Relaxed surfaces of InGeTe3 (R-3)

Miller indices refer to the conventional cell with roughly a = 7.1 Å, c = 21.1 Å. A slab's termination, or an adsorbate's site, needn't be the most stable one. Unless it was free, the lattice is the bulk crystal's, which may come from another functional.

A (0001) slab (4 Ge, 4 In and 12 Te atoms), relaxed in r2SCAN+rVV10:
20
Lattice="7.144 0 0 -3.572 6.1869 0 0 0 25.3395" pbc="T T F"
Te 2.479 0.005 7.168
Te 5.901 2.144 7.168
Te 2.337 4.038 7.168
Ge 0 0 7.872
In 3.572 2.062 9.07
In 0 4.125 9.057
Ge 0 0 10.28
Te 1.236 2.155 10.967
Te -2.323 4.039 10.967
Te 1.088 6.18 10.967
Te 2.323 0.086 14.373
Te 5.908 1.969 14.373
Te 2.484 4.132 14.373
Ge 0 4.125 15.059
In 0 0 16.282
In 3.572 2.062 16.269
Ge 0 4.125 17.468
Te 4.807 0.086 18.171
Te 1.243 1.98 18.171
Te 4.665 4.12 18.171

A (10-17) slab (8 Ge, 8 In and 24 Te atoms), relaxed in r2SCAN+rVV10:
40
Lattice="7.144 0 0 -3.572 16.1306 0 0 0 27.9461" pbc="T T F"
Te -2.019 14.769 7.32
Te 4.941 0.918 8.015
Ge 0.222 0.359 8.71
Te 1.374 2.656 9.089
In 0.082 14.767 9.2
Te 4.885 4.491 9.936
Te 2.163 13.283 10.421
In 3.631 1.927 10.777
Te 1.141 6.357 10.881
Ge 3.499 15.452 10.862
Ge 3.617 6.076 11.537
In 0.063 3.671 11.644
Te -1.212 15.273 11.72
Te 4.827 8.323 11.854
Te 5.894 1.048 12.407
Te 1.229 9.976 12.689
Te 2.351 2.772 13.345
In -0.002 7.37 13.503
Ge 3.593 5.007 13.697
Te -2.51 11.936 13.656
Ge -0.021 11.604 14.249
Te 6.082 4.675 14.29
In 3.574 9.241 14.443
Te 1.221 13.838 14.601
Te 2.343 6.635 15.257
Te -2.322 15.563 15.539
Te -1.255 8.288 16.092
Te 4.784 1.337 16.226
In 3.509 12.94 16.302
Ge -0.045 10.534 16.409
Ge 0.073 1.159 17.084
Te 2.431 10.254 17.065
In -0.059 14.684 17.169
Te 1.409 3.328 17.525
Te -1.313 12.119 18.01
In 3.49 1.844 18.746
Te 2.198 13.955 18.857
Ge 6.922 0.121 19.236
Te -1.369 15.693 19.931
Te 5.591 1.842 20.626
